Relaxed structures: P212121 BaSiO3(001) on P-1 HfZrO4(110) [baddeleyite (110)]

3 cells of BaSiO3(001) on 2 of HfZrO4(110), with [1-10] along [1-10]; the film is strained by +1.8% and −1.5% in the plane and +0.0% along its normal. The learned potential PET-MAD placed the film on the substrate, for up to three pairs of terminations. DFT then relaxed up to 6 Å on each side of the interface, with the rest of the substrate held and the rest of the film rigid, and the same atoms of each slab alone.

The strained slab of P212121 BaSiO3(001) alone (18 Ba, 54 O and 18 Si atoms), relaxed in r2SCAN+rVV10:
90
Lattice="0.8207 7.2366 0 -10.5893 0 0 0 0 30.24" pbc="T T F"
O -7.622 0.458 6.919
O -3.819 2.87 6.918
O -0.015 5.282 6.919
Ba -4.96 0.305 7.229
Ba -1.157 2.717 7.229
Ba -7.943 5.129 7.229
O -2.27 0.342 7.695
O -9.056 2.753 7.695
O -5.252 5.166 7.695
Si -8.489 1.276 7.97
Si -4.685 3.688 7.97
Si -0.882 6.1 7.97
O -9.835 0.35 8.348
O -6.032 2.762 8.348
O -2.228 5.174 8.348
O -7.763 1.282 9.488
O -3.96 3.693 9.488
O -0.157 6.106 9.488
Si -6.31 2.014 9.805
Si -2.507 4.426 9.806
Si -9.293 6.838 9.806
O -5.229 0.835 10.002
O -1.426 3.247 10.003
O -8.212 5.659 10.002
Ba -2.644 0.841 10.669
Ba -9.43 3.254 10.669
Ba -5.627 5.666 10.669
O -10.362 0.641 11
O -6.558 3.053 11
O -2.755 5.465 11
O -3.123 1.905 13.027
O -9.909 4.317 13.027
O -6.106 6.729 13.027
Ba -5.867 2.17 13.349
Ba -2.064 4.582 13.349
Ba -8.85 6.995 13.349
O -8.542 2.102 13.925
O -4.738 4.514 13.925
O -0.935 6.926 13.925
Si -2.318 1.168 14.199
Si -9.104 3.58 14.199
Si -5.3 5.992 14.199
O -1.02 2.138 14.572
O -7.806 4.55 14.572
O -4.003 6.963 14.572
O -3.1 1.217 15.668
O -9.886 3.629 15.668
O -6.083 6.042 15.668
Si -4.534 0.463 16.038
Si -0.731 2.875 16.038
Si -7.516 5.287 16.038
O -5.593 1.638 16.305
O -1.789 4.05 16.305
O -8.575 6.463 16.305
Ba -8.177 1.616 16.887
Ba -4.374 4.028 16.887
Ba -0.571 6.44 16.887
O -0.447 1.818 17.208
O -7.232 4.23 17.208
O -3.429 6.642 17.208
O -7.677 0.609 19.233
O -3.874 3.021 19.233
O -0.07 5.434 19.233
Ba -4.963 0.291 19.581
Ba -1.16 2.704 19.581
Ba -7.946 5.116 19.581
O -2.298 0.353 20.233
O -9.084 2.766 20.233
O -5.281 5.178 20.233
Si -8.498 1.277 20.434
Si -4.695 3.689 20.434
Si -0.891 6.102 20.434
O -9.781 0.277 20.751
O -5.978 2.69 20.751
O -2.175 5.102 20.751
O -7.707 1.215 21.894
O -3.903 3.627 21.894
O -0.1 6.039 21.894
Si -6.293 2.037 22.272
Si -2.49 4.449 22.272
Si -9.276 6.861 22.272
O -5.219 0.878 22.551
O -1.415 3.29 22.551
O -8.201 5.702 22.551
Ba -2.631 0.829 23.035
Ba -9.417 3.242 23.035
Ba -5.613 5.654 23.035
O -10.454 0.77 23.314
O -6.65 3.182 23.314
O -2.847 5.594 23.314
